Relaxed structures from a DFT study of a 5-layer stack of BN in Ab Bc Cb Bc Ca stacking; sites lettered from the bottom, anions in capitals

They can include metastable forms, forms that only their symmetry keeps from distorting, and reference structures, such as a clean host or a free molecule. Many lattices were held, and may come from another functional.

A free-standing sheet (5 B and 5 N atoms), relaxed in r2SCAN+rVV10:
10
Lattice="2.1632 -1.2489 0 2.1632 1.2489 0 0 0 27" pbc="T T F"
N 0 0 6.951
B 1.442 0 6.953
N 1.442 0 10.229
B 2.884 0 10.23
B 1.442 0 13.502
N 2.884 0 13.502
N 1.442 0 16.771
B 2.884 0 16.771
B 0 0 20.045
N 2.884 0 20.047

A free-standing sheet (5 B and 5 N atoms), relaxed in rev-vdW-DF2:
10
Lattice="2.1726 -1.2544 0 2.1726 1.2544 0 0 0 27" pbc="T T F"
N 0 0 6.954
B 1.448 0 6.955
N 1.448 0 10.227
B 2.897 0 10.228
B 1.448 0 13.502
N 2.897 0 13.502
N 1.448 0 16.773
B 2.897 0 16.773
B 0 0 20.042
N 2.897 0 20.043

A free-standing sheet (5 B and 5 N atoms), relaxed in optB86b-vdW:
10
Lattice="2.1739 -1.2551 0 2.1739 1.2551 0 0 0 27" pbc="T T F"
N 0 0 6.979
B 1.449 0 6.981
N 1.449 0 10.239
B 2.899 0 10.24
B 1.449 0 13.502
N 2.899 0 13.502
N 1.449 0 16.762
B 2.899 0 16.761
B 0 0 20.017
N 2.899 0 20.017

A free-standing sheet (5 B and 5 N atoms), relaxed in LDA:
10
Lattice="2.156 -1.2447 0 2.156 1.2447 0 0 0 27" pbc="T T F"
N 0 0 7.02
B 1.437 0 7.022
N 1.437 0 10.249
B 2.875 0 10.25
B 1.437 0 13.503
N 2.875 0 13.503
N 1.437 0 16.751
B 2.875 0 16.751
B 0 0 19.974
N 2.875 0 19.976
